Relaxed structures from a DFT study of interstitial N in a stack of amorphous Al2O3 between TiN(001) electrodes

They can include metastable forms and reference structures, such as a clean host or a free molecule. Learned potentials proposed many of the starting structures, and made any amorphous part.

A periodic cell (Al68N66O102Ti65), relaxed in r2SCAN:
301
Lattice="10.79 0 0 0 10.79 0 0.0712 -0.8978 25.9764" pbc="T T T"
N 6.673 0.198 0.049
N 8.294 2.69 0.036
Ti 10.271 3.07 0.04
Ti 1.196 5.663 0
N 0.836 7.672 0.039
N 9.123 9.322 0.049
Ti 8.7 0.591 0.074
Ti 2.066 1.404 0.101
Ti 5.501 6.47 0.06
N 7.478 6.885 0.073
Ti 9.503 7.297 0.067
Ti 2.892 8.131 0.103
Ti 7.12 8.957 0.133
Ti 0.354 9.674 0.125
Ti 4.639 10.602 0.097
Ti 3.322 6.016 2.035
Ti 6.648 0.228 2.149
N 8.721 0.625 2.15
Ti 10.788 1.051 2.111
N 2.072 1.46 2.112
Ti 4.145 1.883 2.067
N 6.226 2.293 2.083
Ti 8.298 2.705 2.141
N 10.371 3.116 2.099
Ti 1.658 3.535 2.067
N 3.737 3.951 2.057
Ti 5.815 4.369 2.095
N 7.881 4.775 2.11
Ti 9.95 5.181 2.125
N 1.246 5.602 2.071
N 5.398 6.441 2.11
N 9.547 7.261 2.144
Ti 0.842 7.664 2.142
N 2.904 8.094 2.125
Ti 4.984 8.521 2.089
N 7.058 8.93 2.131
Ti 2.491 10.167 2.099
N 4.569 10.597 2.114
Ti 7.466 6.842 2.154
Ti 9.136 9.329 2.186
N 0.42 9.749 2.157
N 6.639 0.221 4.241
N 10.785 1.047 4.224
Ti 2.067 1.468 4.194
N 4.148 1.884 4.198
Ti 6.223 2.302 4.219
N 8.299 2.708 4.223
Ti 10.374 3.119 4.212
N 1.655 3.543 4.208
Ti 3.728 3.961 4.198
N 5.803 4.371 4.197
Ti 7.87 4.786 4.242
N 9.958 5.198 4.245
Ti 1.255 5.617 4.202
N 3.311 6.028 4.207
Ti 5.378 6.441 4.205
Ti 9.548 7.272 4.247
Ti 2.903 8.094 4.216
N 4.979 8.519 4.196
Ti 0.416 9.757 4.247
N 2.489 10.177 4.205
Ti 4.555 10.601 4.205
Ti 8.723 0.632 4.254
N 7.47 6.858 4.252
N 0.824 7.68 4.27
Ti 7.053 8.928 4.263
N 9.127 9.343 4.285
N 4.552 -0.185 6.295
Ti 6.628 0.216 6.335
Ti 10.792 1.05 6.343
N 2.067 1.471 6.294
Ti 4.134 1.891 6.316
N 6.215 2.299 6.296
Ti 8.3 2.706 6.323
N 10.371 3.131 6.349
N 3.715 3.961 6.285
Ti 5.779 4.367 6.294
N 7.876 4.79 6.32
Ti 9.986 5.227 6.315
N 5.381 6.453 6.313
N 2.896 8.105 6.328
Ti 4.967 8.531 6.306
N 7.049 8.941 6.34
N 0.412 9.757 6.349
Ti 2.487 10.177 6.311
N 8.71 0.632 6.356
Ti 1.643 3.578 6.35
N 1.248 5.625 6.398
Ti 3.315 6.03 6.36
Ti 7.466 6.885 6.37
N 9.538 7.282 6.419
Ti 0.818 7.666 6.398
Ti 9.125 9.356 6.364
Ti 4.492 -0.219 8.323
Ti 2.019 1.409 8.322
Ti 6.27 2.357 8.32
Ti 3.803 3.962 8.312
Ti 7.757 4.708 8.322
Ti 8.766 0.701 8.396
Ti 10.31 3.002 8.413
N 5.775 4.378 8.424
N 9.879 5.088 8.387
Ti 5.387 6.47 8.351
Ti 2.969 8.178 8.392
N 4.973 8.545 8.419
Ti 6.95 8.956 8.363
Ti 0.445 9.808 8.377
N 2.483 10.203 8.435
N 6.625 0.25 8.519
N 10.794 1.026 8.518
N 4.138 1.895 8.496
N 8.281 2.709 8.477
N 1.645 3.555 8.506
Ti 1.166 5.674 8.537
Ti 9.553 7.258 8.529
N 3.334 6.028 8.593
N 7.446 6.887 8.597
N 9.114 9.342 8.598
N 0.86 7.76 8.7
N 10.187 5.698 9.604
Al 6.583 0.282 10.434
Al 4.178 1.914 10.449
Al 1.654 3.373 10.425
O 3.538 3.86 10.44
O 4.653 0.01 10.462
O 2.204 1.567 10.466
O 6.096 2.25 10.477
O 10.642 3.368 10.487
O 7.759 5.004 10.528
Al 3.609 5.778 10.524
Al 7.291 6.844 10.51
O 2.914 8.287 10.521
O 7.045 9.103 10.517
O 8.536 0.415 10.604
O 5.402 6.441 10.617
Al 9.048 9.402 10.59
O 1.707 5.945 10.747
Al 1.168 7.902 10.679
O 0.26 9.597 10.655
O 9.115 7.582 10.84
Al 9.46 4.554 11.083
Al 1.191 0.247 11.231
Al 6.871 3.652 11.338
Al 3.8 9.508 11.401
O 8.419 2.991 11.884
O 10.74 1.155 12.111
Al 8.93 1.305 12.114
O 6.611 0.153 12.241
O 1.707 3.479 12.244
O 4.351 1.946 12.271
O 2.472 10.357 12.268
O 3.612 6.003 12.357
O 7.126 7.199 12.386
Al 6.787 9.115 12.356
Al 1.853 5.998 12.548
Al 5.357 6.49 12.536
O 5.006 8.739 12.477
O 5.979 4.617 12.583
O 9.558 5.577 12.65
O 1.018 7.651 12.577
O 8.654 9.256 12.571
Al 8.982 7.364 12.721
Al 3.113 2.819 13.05
Al 0.608 2.377 13.162
Al 5.537 1.031 13.274
O 8.857 0.72 13.86
O 2.044 1.659 13.881
O 1.186 5.241 13.914
Al 2.665 -0.096 14.123
O 6.446 2.221 14.109
O 10.088 3.055 14.143
Al 5.744 3.752 14.081
Al 10.33 4.846 14.12
O 4.483 0.011 14.201
Al 1.304 8.359 14.219
O 5.182 7.065 14.3
O 3.957 3.62 14.358
O 2.971 8.84 14.38
Al 4.766 8.887 14.4
Al 8.582 9.757 14.369
O 6.748 9.455 14.514
O 9.264 8 14.551
O 0.772 10.038 14.64
Al 9.12 1.82 15.214
O 6.279 4.8 15.403
O 9.382 5.485 15.469
Al 4.958 6.013 15.623
O 0.892 7.293 15.556
Al 2.871 3.906 15.739
O 3.248 5.616 15.896
O 2.65 0.521 16.016
O 1.18 3.814 16.039
O 8.386 -0.208 16.149
Al 0.936 0.106 16.145
Al 9.955 7.155 16.059
Al 7.947 4.751 16.189
O 10.54 1.443 16.338
O 8.121 2.921 16.29
O 4.913 9.106 16.318
Al 6.48 10.072 16.268
O 5.856 0.995 16.671
Al 4.074 1.2 16.811
Al 1.831 6.218 16.838
O 3.664 2.96 17.046
Al 0.418 2.856 17.227
O 5.185 6.551 17.256
O 9.849 8.55 17.262
Al 6.845 2.265 17.429
O 7.786 5.755 17.562
O 2.469 7.774 17.623
Al 4.212 8.035 17.553
O 0.198 6.487 17.677
Al 8.792 9.85 17.78
O 1.041 10.165 17.776
O 7.063 9.425 17.889
Al 0.75 8.351 18.043
O 6.093 3.677 18.166
O 1.985 4.954 18.247
Al 6.231 5.474 18.223
O 10.105 3.747 18.319
O 3.854 0.545 18.415
O 1.56 2.162 18.406
Al 2.09 0.49 18.662
O 7.924 1.488 18.712
Al 2.844 3.465 18.657
Al 0.214 5.253 19
O 4.786 8.118 19.221
Al 8.96 2.829 19.33
Al 6.338 8.899 19.402
O 9.296 9.943 19.528
O 5.504 5.508 19.831
O 0.504 8.29 19.818
O 5.708 1.892 20.045
O 9.675 6.137 20.002
O 3.747 3.336 20.146
Al 4.329 0.677 20.23
Al 7 0.802 20.214
Al 5.721 3.673 20.161
O 7.829 3.849 20.183
O 7.564 7.964 20.197
Al 9.458 7.987 20.224
O 5.795 -0.488 20.254
O 2.451 0.257 20.293
O 10.066 1.948 20.402
O 0.979 4.458 20.511
Al 4.578 6.859 20.512
O 2.828 6.768 20.628
Al 9.68 0.25 20.928
Al 8.72 5.095 21.087
Al 1.725 8.095 21.101
Al 0.265 3.07 21.434
O 8.014 0.39 21.582
Al 1.856 5.543 21.61
O 5.387 7.537 21.901
O 0.184 0.026 22.035
Al 2.028 0.386 21.997
O 3.988 1.09 21.996
O 5.585 3.678 21.988
Al 7.318 7.662 21.996
O 9.216 8.139 21.992
O 1.738 2.338 22.082
Al 3.786 3.073 22.057
O 9.799 4.119 22.096
O 7.524 5.881 22.081
O 2.409 9.322 22.089
O 0.888 6.915 22.156
O 3.195 4.811 22.434
Al 6.626 4.646 23.08
Al 10.415 7.602 23.203
Al 7.419 -0.216 23.284
O 6.864 8.805 23.342
Al 5.084 8.121 23.634
Al 4.427 0.856 23.805
O 6.215 0.949 23.826
Al 10.732 0.102 23.895
O 2.001 0.333 23.87
O 3.573 2.635 23.864
O 0.985 4.363 23.869
Al 9.862 4.457 23.896
Al 3.688 5.597 23.927
O 5.456 5.655 23.935
O 3.304 7.372 23.851
Al 2.476 9.17 23.904
O 4.307 9.75 23.908
O 8.979 -0.254 24.021
O 10.687 1.976 23.974
Al 1.621 2.637 23.969
O 8.015 4.018 23.979
O 9.706 6.26 24.022
O 0.538 8.934 23.991
N 3.38 5.142 25.73
N 4.235 0.947 25.841
N 5.14 7.686 25.787
N 0.072 0.106 25.94
N 1.738 2.598 25.915
N 5.887 3.465 25.924
N 9.997 4.266 25.896
N 2.545 9.243 25.902
Ti 6.377 1.384 25.966
Ti 3.897 3.036 25.97
Ti 7.89 3.851 25.964

A periodic cell (Al68N66O102Ti65), relaxed in r2SCAN:
301
Lattice="10.79 0 0 0 10.79 0 0.0712 -0.8978 25.9764" pbc="T T T"
N 6.667 0.221 0.043
N 8.286 2.711 0.034
Ti 10.268 3.093 0.033
Ti 9.5 7.317 0.046
N 0.826 7.695 0.017
N 9.113 9.345 0.034
Ti 8.687 0.614 0.065
Ti 2.065 1.424 0.094
Ti 5.491 6.49 0.054
N 7.47 6.905 0.066
Ti 2.881 8.149 0.09
Ti 7.116 8.979 0.124
Ti 0.342 9.694 0.115
Ti 4.636 10.624 0.091
N 3.729 3.976 2.047
Ti 3.314 6.043 2.006
Ti 6.641 0.252 2.144
N 8.714 0.654 2.143
Ti 10.78 1.082 2.113
N 2.064 1.486 2.106
Ti 4.137 1.907 2.059
N 6.218 2.319 2.078
Ti 8.293 2.731 2.138
N 10.364 3.145 2.092
Ti 1.647 3.564 2.059
Ti 5.806 4.395 2.096
N 7.873 4.8 2.102
Ti 9.942 5.203 2.088
N 1.236 5.627 2.056
N 5.391 6.467 2.101
Ti 7.457 6.872 2.144
N 9.537 7.286 2.129
Ti 0.835 7.686 2.126
N 2.898 8.12 2.111
Ti 4.976 8.544 2.09
N 7.049 8.957 2.122
N 0.413 9.776 2.14
Ti 2.484 10.194 2.084
N 4.561 10.622 2.11
Ti 9.128 9.359 2.165
N 6.632 0.254 4.24
N 10.778 1.084 4.221
Ti 2.063 1.496 4.188
N 4.141 1.915 4.196
Ti 6.217 2.328 4.219
N 8.292 2.741 4.221
Ti 10.363 3.162 4.202
N 1.646 3.574 4.199
Ti 3.721 3.989 4.19
N 5.795 4.401 4.193
Ti 7.865 4.812 4.232
N 9.948 5.227 4.21
Ti 1.243 5.65 4.206
N 3.304 6.057 4.193
Ti 5.362 6.468 4.195
N 7.456 6.889 4.234
N 0.815 7.715 4.223
Ti 2.899 8.129 4.192
N 4.968 8.55 4.19
Ti 7.041 8.968 4.247
Ti 0.41 9.793 4.221
N 2.48 10.21 4.196
Ti 4.542 10.634 4.2
Ti 8.715 0.671 4.253
Ti 9.533 7.293 4.251
N 9.115 9.383 4.261
N 4.545 -0.153 6.299
Ti 6.623 0.248 6.34
Ti 10.778 1.115 6.332
N 2.06 1.509 6.298
Ti 4.129 1.932 6.322
N 6.213 2.336 6.3
Ti 8.295 2.747 6.32
Ti 1.645 3.6 6.335
N 3.711 3.992 6.277
Ti 5.767 4.403 6.288
N 7.868 4.828 6.32
Ti 9.969 5.248 6.33
N 1.228 5.66 6.316
N 5.367 6.481 6.308
Ti 7.444 6.919 6.337
N 9.525 7.316 6.328
Ti 0.813 7.721 6.321
N 2.886 8.141 6.315
Ti 4.959 8.555 6.297
N 7.03 8.976 6.325
N 0.397 9.81 6.322
Ti 2.474 10.222 6.312
N 8.703 0.682 6.362
N 10.364 3.179 6.361
Ti 3.288 6.049 6.375
Ti 9.102 9.394 6.354
Ti 4.47 -0.203 8.333
Ti 1.99 1.448 8.339
Ti 6.281 2.41 8.325
Ti 3.778 3.966 8.307
Ti 7.836 4.783 8.343
Ti 5.362 6.489 8.342
Ti 9.51 7.32 8.322
Ti 6.929 8.979 8.348
Ti 0.441 9.814 8.335
Ti 8.787 0.748 8.405
N 5.794 4.411 8.404
Ti 1.173 5.76 8.392
Ti 2.927 8.199 8.392
N 4.949 8.562 8.417
N 2.457 10.229 8.448
N 6.622 0.269 8.526
N 10.778 1.103 8.503
N 4.142 1.915 8.485
N 8.295 2.764 8.483
Ti 10.291 3.204 8.482
N 1.65 3.605 8.519
N 9.889 5.289 8.459
N 7.416 6.917 8.546
N 0.796 7.803 8.451
N 9.106 9.381 8.569
N 3.325 6.042 8.673
Al 6.585 0.399 10.431
O 2.188 1.58 10.436
O 3.635 3.795 10.446
N 0.704 6.176 10.415
O 4.664 0.002 10.461
Al 4.19 1.953 10.456
O 6.122 2.278 10.457
Al 1.642 3.471 10.491
O 10.6 3.623 10.5
O 7.945 5.05 10.54
Al 7.301 6.879 10.483
O 2.84 8.248 10.528
O 7.105 8.926 10.508
Al 9.031 9.326 10.544
O 8.519 0.341 10.581
Al 3.745 5.656 10.558
O 5.471 6.393 10.623
O 0.228 9.574 10.649
Al 9.833 5.241 10.772
O 9.174 7.402 10.751
Al 1.098 7.973 10.804
O 1.821 5.389 11.016
Al 1.197 0.251 11.199
Al 7.064 3.658 11.349
Al 3.795 9.476 11.384
O 10.712 1.099 12.075
O 8.25 2.726 12.115
O 6.647 0.11 12.223
Al 8.888 1.154 12.154
O 4.375 1.887 12.285
O 1.718 3.271 12.283
Al 6.798 9.078 12.337
O 2.459 10.327 12.254
O 3.71 6.002 12.369
O 7.162 7.171 12.412
O 5.017 8.714 12.454
O 8.698 9.181 12.54
O 6.058 4.582 12.582
Al 5.455 6.426 12.565
O 9.644 5.655 12.66
Al 1.994 5.994 12.723
O 1.149 7.609 12.666
Al 8.964 7.328 12.802
Al 3.101 2.661 13.112
Al 0.576 2.274 13.178
Al 5.566 0.973 13.287
O 8.917 0.621 13.915
O 2.002 1.551 13.964
O 1.256 5.108 13.954
Al 2.674 -0.17 14.146
Al 5.755 3.684 14.06
Al 10.356 4.805 14.077
O 4.484 -0.051 14.181
O 6.379 2.129 14.245
O 10.114 3.016 14.172
O 3.946 3.579 14.338
O 5.229 7.033 14.309
Al 1.334 8.319 14.301
O 3.001 8.783 14.412
Al 4.798 8.85 14.397
Al 8.589 9.697 14.414
O 6.756 9.427 14.494
O 9.249 7.963 14.594
O 0.792 9.978 14.689
Al 9.141 1.81 15.202
O 6.284 4.75 15.385
O 9.394 5.433 15.44
Al 4.981 5.972 15.626
O 0.884 7.204 15.563
Al 2.862 3.889 15.715
O 3.262 5.593 15.89
O 2.685 0.453 16.058
O 1.189 3.839 16.121
Al 9.95 7.083 16.096
O 8.374 -0.293 16.177
Al 0.958 0.091 16.167
Al 7.953 4.71 16.16
O 10.549 1.419 16.349
O 8.139 2.886 16.292
O 4.937 9.061 16.317
Al 6.49 10.033 16.289
O 5.865 0.945 16.71
Al 4.09 1.185 16.831
Al 1.83 6.149 16.86
O 3.664 2.942 17.032
Al 0.409 2.833 17.253
O 5.198 6.514 17.259
O 9.858 8.498 17.286
Al 6.856 2.235 17.421
O 7.8 5.728 17.529
Al 4.214 7.994 17.546
O 2.467 7.737 17.611
O 0.198 6.44 17.692
Al 8.789 9.789 17.798
O 1.043 10.139 17.794
O 7.057 9.385 17.919
Al 0.762 8.319 18.054
O 6.106 3.649 18.162
Al 6.254 5.446 18.22
O 10.105 3.728 18.348
O 2.013 4.951 18.301
O 3.863 0.551 18.441
O 1.565 2.141 18.416
Al 2.099 0.47 18.669
O 7.925 1.47 18.722
Al 2.857 3.443 18.651
Al 0.223 5.231 19.028
O 4.771 8.091 19.22
Al 8.949 2.814 19.344
Al 6.318 8.873 19.422
O 9.301 9.914 19.539
O 5.516 5.491 19.828
O 0.513 8.268 19.828
O 9.671 6.131 20.012
O 5.718 1.878 20.07
O 3.754 3.318 20.147
Al 4.329 0.673 20.243
Al 6.997 0.774 20.208
Al 5.733 3.658 20.164
O 7.816 3.847 20.183
O 7.56 7.949 20.206
Al 9.46 7.98 20.229
O 5.783 -0.507 20.269
O 2.45 0.242 20.302
O 10.053 1.934 20.417
O 0.965 4.451 20.543
Al 4.573 6.832 20.513
O 2.826 6.752 20.651
Al 9.677 0.233 20.93
Al 8.707 5.092 21.086
Al 1.732 8.086 21.111
Al 0.248 3.058 21.452
O 8.009 0.369 21.58
Al 1.838 5.533 21.642
O 5.383 7.537 21.897
O 0.181 0.027 22.039
Al 2.024 0.388 21.999
O 3.983 1.092 22.002
O 5.583 3.679 21.993
Al 7.316 7.662 22
O 9.212 8.15 21.996
O 1.735 2.334 22.082
Al 3.786 3.075 22.051
O 9.772 4.107 22.097
O 7.52 5.882 22.084
O 2.405 9.323 22.098
O 0.885 6.92 22.174
O 3.2 4.811 22.439
Al 6.617 4.653 23.078
Al 10.409 7.616 23.204
Al 7.413 -0.212 23.278
O 6.859 8.807 23.347
Al 5.079 8.132 23.626
Al 4.426 0.868 23.801
O 6.213 0.959 23.824
O 0.977 4.378 23.837
Al 10.727 0.116 23.893
O 1.995 0.344 23.872
O 3.571 2.643 23.863
Al 9.851 4.465 23.885
Al 3.69 5.61 23.922
O 5.456 5.673 23.933
O 3.303 7.383 23.852
Al 2.47 9.185 23.906
O 4.305 9.763 23.909
O 8.971 -0.234 24.022
O 10.681 1.992 23.964
Al 1.619 2.648 23.959
O 8.003 4.027 23.981
O 9.691 6.269 24.009
O 0.528 8.951 23.992
N 3.376 5.16 25.722
N 4.231 0.966 25.837
N 5.134 7.706 25.787
N 10.855 0.129 25.94
N 1.733 2.62 25.904
N 5.88 3.486 25.922
N 9.992 4.286 25.882
N 2.538 9.264 25.897
Ti 6.369 1.406 25.96
Ti 3.89 3.053 25.96
Ti 7.883 3.873 25.958
Ti 1.262 4.79 25.956

A periodic cell (Al68N65O102Ti65), relaxed in r2SCAN:
300
Lattice="10.79 0 0 0 10.79 0 0.0712 -0.8978 25.9764" pbc="T T T"
N 8.293 2.7 0.046
Ti 10.275 3.083 0.048
N 0.832 7.682 0.038
N 6.673 0.209 0.054
Ti 8.695 0.604 0.078
Ti 2.07 1.411 0.107
Ti 5.497 6.479 0.062
N 7.478 6.894 0.081
Ti 9.511 7.305 0.062
Ti 2.888 8.138 0.104
Ti 7.123 8.967 0.142
N 9.121 9.334 0.052
Ti 0.348 9.683 0.129
Ti 4.64 10.611 0.101
Ti 3.317 6.032 2.022
Ti 10.789 1.068 2.123
N 2.071 1.475 2.119
Ti 4.142 1.895 2.072
N 6.226 2.307 2.089
N 10.371 3.133 2.113
Ti 1.65 3.553 2.074
N 3.736 3.965 2.057
Ti 5.816 4.385 2.106
N 7.883 4.79 2.119
Ti 9.951 5.194 2.1
N 1.243 5.616 2.085
N 5.399 6.456 2.112
Ti 0.843 7.673 2.142
N 2.904 8.108 2.129
Ti 4.982 8.531 2.101
N 7.058 8.945 2.138
Ti 2.49 10.18 2.099
N 4.568 10.61 2.12
Ti 6.649 0.24 2.157
N 8.722 0.641 2.158
Ti 8.304 2.724 2.154
Ti 7.47 6.859 2.159
N 9.547 7.274 2.156
Ti 9.141 9.344 2.185
N 0.422 9.763 2.161
N 10.786 1.07 4.239
Ti 2.067 1.483 4.202
N 4.149 1.904 4.207
Ti 6.228 2.317 4.23
N 8.3 2.728 4.238
Ti 10.37 3.15 4.229
N 1.655 3.561 4.215
Ti 3.729 3.98 4.2
N 5.805 4.389 4.202
Ti 1.248 5.635 4.247
N 3.312 6.046 4.205
Ti 5.374 6.46 4.206
Ti 2.904 8.117 4.216
N 4.979 8.54 4.201
N 2.488 10.199 4.215
Ti 4.552 10.622 4.212
N 6.641 0.243 4.253
Ti 8.726 0.658 4.269
Ti 7.881 4.803 4.257
N 9.959 5.215 4.251
N 7.469 6.878 4.253
Ti 9.549 7.279 4.289
N 0.824 7.701 4.268
Ti 7.055 8.955 4.262
N 9.126 9.369 4.285
Ti 0.417 9.779 4.252
N 4.554 -0.161 6.308
Ti 6.632 0.239 6.349
N 2.067 1.496 6.309
Ti 4.137 1.921 6.329
N 6.221 2.326 6.305
Ti 8.302 2.74 6.337
Ti 1.652 3.586 6.349
N 3.721 3.983 6.286
Ti 5.783 4.392 6.296
N 7.882 4.819 6.338
N 5.382 6.475 6.311
N 2.896 8.13 6.328
Ti 4.969 8.554 6.31
N 7.046 8.965 6.341
Ti 2.482 10.208 6.335
N 8.712 0.666 6.377
Ti 10.787 1.09 6.366
N 10.372 3.165 6.381
Ti 9.981 5.247 6.398
N 1.241 5.645 6.353
Ti 3.3 6.042 6.378
Ti 7.466 6.906 6.361
N 9.541 7.302 6.376
Ti 0.821 7.701 6.389
Ti 9.123 9.369 6.383
N 0.409 9.79 6.356
Ti 4.484 -0.203 8.341
Ti 2.004 1.437 8.343
Ti 6.285 2.403 8.327
Ti 3.805 3.979 8.312
Ti 5.382 6.481 8.338
Ti 8.787 0.733 8.419
N 5.802 4.406 8.415
Ti 7.824 4.77 8.357
Ti 1.248 5.692 8.392
Ti 9.53 7.302 8.39
Ti 2.963 8.209 8.392
N 4.968 8.564 8.429
Ti 6.941 8.971 8.364
Ti 0.45 9.824 8.384
N 6.627 0.264 8.542
N 10.786 1.089 8.541
N 4.139 1.923 8.504
N 8.295 2.751 8.502
Ti 10.29 3.155 8.472
N 1.648 3.592 8.508
N 2.471 10.226 8.482
N 3.342 6.055 8.604
N 7.434 6.906 8.569
N 9.12 9.366 8.592
N 9.929 5.293 8.661
N 0.82 7.732 8.686
Al 6.581 0.423 10.436
Al 4.166 1.952 10.45
Al 1.644 3.463 10.438
O 3.521 3.916 10.429
O 4.662 0.013 10.467
O 2.191 1.626 10.479
O 6.088 2.288 10.457
O 7.85 5.039 10.545
Al 3.607 5.827 10.499
Al 7.249 6.886 10.496
O 2.899 8.205 10.521
O 7.15 8.868 10.515
O 8.511 0.34 10.591
O 10.625 3.625 10.553
O 5.408 6.431 10.614
Al 9.069 9.328 10.561
O 0.247 9.576 10.637
Al 9.687 5.132 10.726
O 1.479 5.922 10.737
Al 1.122 7.881 10.678
O 9.303 7.344 10.761
Al 1.191 0.249 11.184
Al 6.98 3.659 11.359
Al 3.802 9.468 11.367
O 10.718 1.159 12.027
Al 8.898 1.191 12.134
O 8.222 2.751 12.079
O 6.621 0.095 12.211
O 2.466 10.326 12.207
O 4.367 1.95 12.266
O 1.727 3.519 12.257
O 3.558 6.017 12.3
Al 6.806 9.059 12.346
O 7.168 7.148 12.396
O 5.019 8.681 12.428
Al 1.802 5.971 12.54
Al 5.352 6.445 12.523
O 8.713 9.174 12.513
O 5.977 4.595 12.571
O 9.637 5.608 12.581
O 0.999 7.646 12.579
Al 9.009 7.321 12.747
Al 0.586 2.381 13.076
Al 3.107 2.792 13.053
Al 5.544 0.992 13.256
O 2.01 1.616 13.807
O 8.909 0.63 13.883
O 1.177 5.26 13.949
Al 2.653 -0.13 14.072
O 4.473 -0.053 14.131
O 10.109 3.037 14.116
Al 5.745 3.701 14.062
Al 10.321 4.824 14.053
O 6.367 2.142 14.215
Al 1.301 8.329 14.22
O 5.164 7.021 14.271
O 2.968 8.803 14.339
O 3.946 3.607 14.35
Al 4.758 8.848 14.361
Al 8.598 9.695 14.385
O 6.759 9.405 14.458
O 9.27 7.963 14.558
O 0.786 10.015 14.621
Al 9.157 1.828 15.159
O 6.284 4.766 15.378
O 9.376 5.453 15.416
Al 4.967 5.977 15.608
O 0.894 7.298 15.582
Al 2.883 3.88 15.746
O 3.258 5.59 15.903
O 2.668 0.519 15.972
O 1.198 3.777 16.045
O 8.366 -0.316 16.148
Al 0.955 0.097 16.118
Al 9.957 7.104 16.07
Al 7.95 4.716 16.154
O 10.537 1.416 16.32
O 8.138 2.888 16.258
O 4.921 9.06 16.281
Al 6.487 10.022 16.254
O 5.859 0.94 16.682
Al 4.081 1.176 16.809
Al 1.836 6.185 16.836
O 3.679 2.936 17.052
Al 0.414 2.825 17.22
O 5.21 6.524 17.238
O 9.841 8.494 17.285
Al 6.857 2.23 17.393
O 7.807 5.722 17.531
Al 4.223 7.999 17.536
O 2.48 7.739 17.623
O 0.198 6.438 17.664
O 1.056 10.139 17.744
Al 8.776 9.79 17.783
O 7.043 9.384 17.899
Al 0.76 8.322 18.022
O 6.118 3.646 18.146
Al 6.254 5.444 18.204
O 10.105 3.719 18.316
O 1.991 4.929 18.254
O 3.845 0.515 18.41
O 1.558 2.133 18.4
Al 2.083 0.462 18.659
O 7.922 1.467 18.703
Al 2.845 3.437 18.654
Al 0.217 5.224 18.997
O 4.782 8.087 19.211
Al 8.952 2.809 19.322
Al 6.325 8.873 19.412
O 9.297 9.92 19.526
O 5.515 5.484 19.812
O 0.516 8.271 19.804
O 5.706 1.874 20.047
O 9.677 6.122 19.997
O 3.747 3.319 20.146
Al 4.322 0.665 20.228
Al 6.995 0.778 20.199
Al 5.733 3.654 20.154
O 7.827 3.836 20.179
O 7.564 7.948 20.197
Al 9.464 7.974 20.213
O 5.783 -0.507 20.257
O 2.443 0.249 20.294
O 10.057 1.934 20.402
O 0.974 4.444 20.516
Al 4.582 6.83 20.503
O 2.832 6.751 20.63
Al 9.675 0.234 20.924
Al 8.718 5.084 21.081
Al 1.732 8.084 21.094
Al 0.255 3.056 21.435
O 8.007 0.373 21.573
Al 1.852 5.532 21.611
O 5.387 7.525 21.893
O 0.178 0.025 22.038
Al 2.023 0.383 21.999
O 3.983 1.085 21.996
O 5.586 3.674 21.985
Al 7.323 7.655 21.992
O 9.222 8.136 21.984
O 1.731 2.333 22.085
Al 3.788 3.068 22.053
O 9.792 4.109 22.098
O 7.526 5.873 22.079
O 2.403 9.316 22.09
O 0.891 6.91 22.155
O 3.195 4.806 22.437
Al 6.624 4.644 23.078
Al 10.418 7.603 23.197
Al 7.418 -0.216 23.278
O 6.862 8.804 23.334
Al 5.083 8.125 23.624
Al 4.428 0.859 23.803
O 6.216 0.95 23.827
Al 10.729 0.107 23.899
O 1.996 0.332 23.872
O 3.573 2.634 23.864
O 0.981 4.367 23.868
Al 9.859 4.46 23.893
Al 3.689 5.6 23.926
O 5.458 5.656 23.936
O 3.307 7.375 23.854
Al 2.473 9.174 23.905
O 4.306 9.753 23.909
O 8.974 -0.245 24.027
O 10.685 1.98 23.98
Al 1.619 2.639 23.968
O 8.012 4.022 23.985
O 9.703 6.264 24.018
O 0.534 8.936 23.995
N 3.382 5.149 25.731
N 4.237 0.954 25.843
N 5.142 7.695 25.794
N 1.739 2.607 25.918
N 5.887 3.474 25.933
N 9.997 4.277 25.899
N 2.544 9.252 25.905
N 0.071 0.116 25.95
Ti 6.376 1.395 25.971
Ti 3.896 3.042 25.972
Ti 7.892 3.863 25.969
Ti 1.267 4.776 25.97
